Relaxed structures: Pa-3 PtAs2(110) on I4/mmm Bi2O2Se(103)

2 cells of PtAs2(110) on 3 of Bi2O2Se(103), with [1-11] along [3-3-1]; the film is strained by −0.4% and −2.8% in the plane and +1.1% along its normal. The learned potential PET-MAD placed the film on the substrate, for up to three pairs of terminations. DFT then relaxed up to 6 Å on each side of the interface, with the rest of the substrate held and the rest of the film rigid, and the same atoms of each slab alone.

The interface (88 As, 48 Bi, 48 O, 44 Pt and 24 Se atoms), relaxed in r2SCAN+rVV10:
252
Lattice="-5.8267 -8.4443 0 5.8267 -8.4443 0 0 0 60.48" pbc="T T F"
O -1.971 -10.204 7.323
O 1.914 -10.204 7.323
O -0.029 -1.759 7.323
Bi -1.965 -12.443 7.852
Bi 1.919 -12.443 7.852
Bi -0.023 -3.998 7.852
Se -0.012 -14.897 8.117
Se -1.955 -6.453 8.117
Se 1.93 -6.453 8.117
Bi -3.964 -9.367 8.157
Bi -0.08 -9.367 8.157
Bi 3.804 -9.367 8.157
O -0.02 -11.511 8.662
O -1.963 -3.067 8.662
O 1.922 -3.067 8.662
O -1.952 -12.75 10.047
O 1.933 -12.75 10.047
O -0.009 -4.306 10.047
Bi -3.889 -6.596 10.451
Bi -0.004 -6.596 10.451
Bi 3.88 -6.596 10.451
Se -1.916 -9.255 10.681
Se 1.968 -9.255 10.681
Se 0.026 -0.81 10.681
Bi -0.011 -11.906 11.001
Bi -1.953 -3.462 11.001
Bi 1.931 -3.462 11.001
O -0.008 -14.091 11.469
O -1.95 -5.647 11.469
O 1.934 -5.647 11.469
O -3.885 -7.039 12.832
O 0 -7.039 12.832
O 3.885 -7.039 12.832
Bi -3.884 -9.292 13.368
Bi 0 -9.292 13.368
Bi 3.885 -9.292 13.368
Se -1.942 -11.931 13.535
Se 1.942 -11.931 13.535
Se 0 -3.487 13.535
Bi 0 -14.57 13.703
Bi -1.942 -6.126 13.703
Bi 1.942 -6.126 13.703
O 0 -16.823 14.238
O -1.942 -8.379 14.238
O 1.942 -8.379 14.238
O -3.884 -9.719 15.644
O 0 -9.719 15.644
O 3.885 -9.719 15.644
Bi 0 -11.972 16.18
Bi -1.942 -3.528 16.18
Bi 1.942 -3.528 16.18
Se -3.884 -6.167 16.347
Se 0 -6.167 16.347
Se 3.885 -6.167 16.347
Bi -1.942 -8.806 16.514
Bi 1.942 -8.806 16.514
Bi 0 -0.362 16.514
O -1.942 -11.059 17.05
O 1.942 -11.059 17.05
O 0 -2.615 17.05
O 0 -12.4 18.456
O -1.942 -3.955 18.456
O 1.942 -3.955 18.456
Bi 0 -14.653 18.991
Bi -1.942 -6.208 18.991
Bi 1.942 -6.208 18.991
Se -3.884 -8.848 19.158
Se 0 -8.848 19.158
Se 3.885 -8.848 19.158
Bi -1.942 -11.487 19.326
Bi 1.942 -11.487 19.326
Bi 0 -3.042 19.326
O -1.942 -13.74 19.861
O 1.942 -13.74 19.861
O 0 -5.295 19.861
O 0 -15.08 21.267
O -1.942 -6.636 21.267
O 1.942 -6.636 21.267
Bi -1.942 -8.889 21.803
Bi 1.942 -8.889 21.803
Bi 0 -0.444 21.803
Se 0 -11.528 21.97
Se -1.942 -3.084 21.97
Se 1.942 -3.084 21.97
Bi -3.885 -5.723 22.137
Bi 0 -5.723 22.137
Bi 3.885 -5.723 22.137
O -3.884 -7.976 22.673
O 0 -7.976 22.673
O 3.885 -7.976 22.673
O 1.889 -9.326 24.047
O 0.039 -0.865 24.043
O -1.904 -9.382 24.103
Bi -0.035 -3.043 24.589
Se 0.081 -14.339 24.697
Bi -1.927 -11.536 24.708
Bi 2.014 -11.516 24.652
Se 1.869 -5.866 24.702
Bi 0.08 -8.38 24.887
Bi -3.983 -8.332 24.894
Se -1.971 -5.816 24.861
Bi 3.87 -8.177 25.016
O -3.905 -10.725 25.468
O 3.892 -10.578 25.464
O 0.056 -10.719 25.57
O -0.117 -3.52 26.92
O 2.118 -11.966 26.966
O -1.929 -11.804 27.028
Se 5.745 -8.529 27.347
Bi -0.051 -5.669 27.347
Se 2.05 -8.548 27.421
Bi -3.746 -5.674 27.515
Bi -3.933 -11.133 27.73
Bi 0.089 -11.132 27.789
Bi 3.911 -10.641 27.773
Bi 3.878 -5.819 28.002
O 0.115 -13.238 28.111
O 1.839 -4.816 28.126
O -1.884 -5.226 28.662
Se -2.157 -8.33 29.286
As 0.595 -15.391 29.831
As 0.616 -6.98 29.862
As 1.992 -11.269 30.628
As -3.878 -11.201 30.714
Pt -1.564 -14.592 30.786
Pt -1.634 -10.246 30.825
Pt -1.563 -6.206 30.753
Pt 4.183 -10.308 30.944
As 0.619 -9.245 30.94
As 0.522 -0.761 30.901
As -3.882 -6.092 31.698
As 1.992 -6.085 31.694
As -0.953 -12.377 31.793
As -0.922 -4.055 31.751
Pt 1.28 -12.369 32.838
As -2.316 -9.17 32.933
As 3.518 -9.096 32.93
As -0.989 -7.172 32.924
Pt 1.29 -3.929 32.853
Pt -4.545 -8.164 33.01
Pt 1.286 -8.144 33.021
As 4.872 -7.129 32.979
As -2.268 -3.952 33.812
As -2.276 -12.393 33.853
As 0.626 -10.296 34.055
As 0.623 -1.854 34.056
As 0.635 -13.471 35.03
Pt -1.621 -10.286 35.046
Pt 4.203 -10.291 35.036
Pt -1.636 -6.034 35.045
As 0.626 -5.033 35.034
Pt -1.626 -14.475 35.075
As -3.878 -7.024 35.08
As 1.947 -7.018 35.092
As -3.874 -10.271 36.051
As 1.953 -10.271 36.051
As -0.963 -8.164 36.19
As 4.864 -8.164 36.19
As -2.29 -13.375 37.188
Pt 1.288 -12.385 37.189
As -0.962 -11.398 37.189
Pt -4.54 -8.163 37.192
Pt 1.287 -8.163 37.192
As -2.29 -4.93 37.188
Pt 1.288 -3.94 37.189
As -0.962 -2.954 37.189
As -2.291 -8.161 38.193
As 3.536 -8.161 38.193
As 0.626 -14.497 38.333
As 0.626 -6.052 38.333
Pt -1.626 -14.494 39.333
As -3.879 -11.263 39.333
As 1.948 -11.263 39.333
Pt -1.628 -10.276 39.331
Pt 4.199 -10.276 39.331
As -5.205 -9.287 39.334
As 0.622 -9.287 39.334
Pt -1.626 -6.049 39.333
As -3.874 -6.049 40.337
As 1.953 -6.049 40.337
As -0.963 -12.386 40.476
As -0.963 -3.942 40.476
Pt 1.287 -12.385 41.478
As -2.29 -9.152 41.473
As 3.537 -9.152 41.473
Pt -4.539 -8.163 41.474
Pt 1.288 -8.163 41.474
As -0.962 -7.176 41.474
As 4.865 -7.176 41.474
Pt 1.286 -3.941 41.478
As -2.291 -12.383 42.479
As -2.291 -3.939 42.479
As 0.626 -10.274 42.618
As 0.626 -1.83 42.618
Pt -1.628 -14.498 43.617
As 0.622 -13.509 43.62
Pt -1.626 -10.271 43.618
Pt 4.201 -10.271 43.618
As -3.879 -7.041 43.618
As 1.948 -7.041 43.618
Pt -1.628 -6.054 43.617
As 0.622 -5.065 43.62
As -3.874 -10.271 44.622
As 1.953 -10.271 44.622
As -0.963 -8.164 44.761
As 4.864 -8.164 44.761
As -2.29 -13.375 45.758
Pt 1.288 -12.385 45.76
As -0.962 -11.398 45.76
Pt -4.54 -8.163 45.763
Pt 1.287 -8.163 45.763
As -2.29 -4.93 45.758
Pt 1.288 -3.94 45.76
As -0.962 -2.954 45.76
As -2.291 -8.161 46.764
As 3.536 -8.161 46.764
As 0.626 -14.497 46.904
As 0.626 -6.052 46.904
Pt -1.631 -14.475 47.913
As 1.934 -11.311 47.934
Pt -1.629 -10.304 47.883
Pt 4.198 -10.304 47.883
As -5.203 -9.322 47.872
As 0.623 -9.322 47.872
Pt -1.631 -6.03 47.913
As 1.934 -2.867 47.934
As -3.89 -6.018 48.908
As 1.937 -6.018 48.908
As -0.984 -12.378 49.146
As -0.984 -3.934 49.146
As -2.314 -9.126 49.931
As 3.513 -9.126 49.931
Pt -4.554 -8.173 49.943
Pt 1.273 -8.173 49.943
As -0.936 -7.18 50.022
As 4.891 -7.18 50.022
Pt 1.286 -12.401 50.158
Pt 1.286 -3.957 50.158
As -2.303 -12.321 51.232
As -2.303 -3.877 51.232
As 0.585 -10.218 51.32
As 0.585 -1.774 51.32
Pt -1.566 -14.518 52.037
Pt -1.566 -6.073 52.037
Pt -1.77 -10.07 52.061
Pt 4.057 -10.07 52.061
As -3.795 -7.142 52.097
As 2.031 -7.142 52.097
As 0.625 -13.552 52.356
As 0.625 -5.108 52.356
As -3.838 -9.417 53.215
As 1.989 -9.417 53.215

The strained slab of Pa-3 PtAs2(110) alone (88 As and 44 Pt atoms), relaxed in r2SCAN+rVV10:
132
Lattice="-5.8267 -8.4443 0 5.8267 -8.4443 0 0 0 38.4" pbc="T T F"
As 0.675 -15.307 7.46
As 0.675 -6.862 7.46
As -3.785 -11.227 8.351
As 2.041 -11.227 8.351
Pt -1.455 -14.694 8.645
As -5.23 -9.17 8.551
As 0.596 -9.17 8.551
Pt -1.455 -6.249 8.645
Pt -1.608 -10.252 8.69
Pt 4.218 -10.252 8.69
As -0.881 -12.455 9.444
As -3.812 -6.126 9.406
As 2.015 -6.126 9.406
As -0.881 -4.011 9.444
Pt 1.324 -12.378 10.532
Pt 1.324 -3.933 10.532
As -2.316 -9.165 10.662
As 3.511 -9.165 10.662
Pt -4.528 -8.175 10.718
Pt 1.299 -8.175 10.718
As -0.938 -7.226 10.746
As 4.889 -7.226 10.746
As -2.236 -12.408 11.521
As -2.236 -3.963 11.521
As 0.653 -10.324 11.763
As 0.653 -1.879 11.763
As 0.653 -13.484 12.741
As 0.653 -5.04 12.741
Pt -1.614 -14.491 12.784
Pt -1.598 -10.32 12.762
Pt 4.229 -10.32 12.762
As -3.868 -7.04 12.808
As 1.959 -7.04 12.808
Pt -1.614 -6.047 12.784
As -3.854 -10.294 13.772
As 1.972 -10.294 13.772
As -0.943 -8.187 13.911
As 4.883 -8.187 13.911
As -2.271 -13.397 14.908
Pt 1.307 -12.407 14.909
As -0.942 -11.421 14.909
Pt -4.521 -8.185 14.913
Pt 1.306 -8.185 14.913
As -2.271 -4.953 14.908
Pt 1.307 -3.963 14.909
As -0.942 -2.976 14.909
As -2.271 -8.184 15.913
As 3.556 -8.184 15.913
As 0.646 -14.519 16.053
As 0.646 -6.075 16.053
Pt -1.607 -14.516 17.053
As -3.859 -11.286 17.053
As 1.967 -11.285 17.053
Pt -1.609 -10.299 17.052
Pt 4.218 -10.299 17.052
As -5.186 -9.309 17.055
As 0.641 -9.309 17.055
Pt -1.607 -6.072 17.053
As -3.854 -6.072 18.057
As 1.972 -6.072 18.057
As -0.943 -12.409 18.196
As -0.943 -3.965 18.196
Pt 1.306 -12.407 19.198
As -2.271 -9.175 19.193
As 3.556 -9.175 19.193
Pt -4.519 -8.185 19.195
Pt 1.307 -8.185 19.195
As -0.942 -7.199 19.195
As 4.885 -7.199 19.195
Pt 1.306 -3.963 19.198
As -2.271 -12.406 20.199
As -2.271 -3.962 20.199
As 0.646 -10.297 20.339
As 0.646 -1.853 20.339
Pt -1.609 -14.521 21.337
As 0.641 -13.531 21.34
Pt -1.607 -10.294 21.338
Pt 4.22 -10.294 21.338
As -3.859 -7.063 21.339
As 1.967 -7.063 21.339
Pt -1.609 -6.077 21.337
As 0.641 -5.087 21.34
As -3.854 -10.294 22.343
As 1.972 -10.294 22.343
As -0.943 -8.187 22.482
As 4.883 -8.187 22.482
As -2.271 -13.397 23.479
Pt 1.307 -12.407 23.48
As -0.942 -11.421 23.48
Pt -4.521 -8.185 23.483
Pt 1.306 -8.185 23.483
As -2.271 -4.953 23.479
Pt 1.307 -3.963 23.48
As -0.942 -2.976 23.48
As -2.271 -8.184 24.485
As 3.556 -8.184 24.485
As 0.646 -14.519 24.624
As 0.646 -6.075 24.624
Pt -1.612 -14.497 25.633
Pt -1.609 -10.327 25.603
Pt 4.217 -10.327 25.603
As -5.184 -9.344 25.592
As 0.643 -9.344 25.592
Pt -1.612 -6.053 25.633
As 1.954 -11.334 25.654
As 1.954 -2.889 25.654
As -3.87 -6.041 26.628
As 1.956 -6.041 26.628
As -0.965 -12.401 26.866
As -0.965 -3.956 26.866
As -2.295 -9.148 27.651
As 3.532 -9.148 27.651
Pt -4.534 -8.195 27.663
Pt 1.292 -8.195 27.663
As -0.916 -7.202 27.743
As 4.91 -7.202 27.743
Pt 1.306 -12.424 27.879
Pt 1.306 -3.98 27.879
As -2.284 -12.344 28.953
As 0.604 -10.241 29.041
As -2.284 -3.899 28.953
As 0.604 -1.796 29.041
Pt -1.547 -14.54 29.757
Pt -1.75 -10.092 29.782
Pt 4.077 -10.092 29.782
As -3.776 -7.165 29.817
As 2.051 -7.165 29.817
Pt -1.547 -6.096 29.757
As 0.645 -13.575 30.076
As 0.644 -5.13 30.076
As -3.818 -9.44 30.935
As 2.008 -9.44 30.935
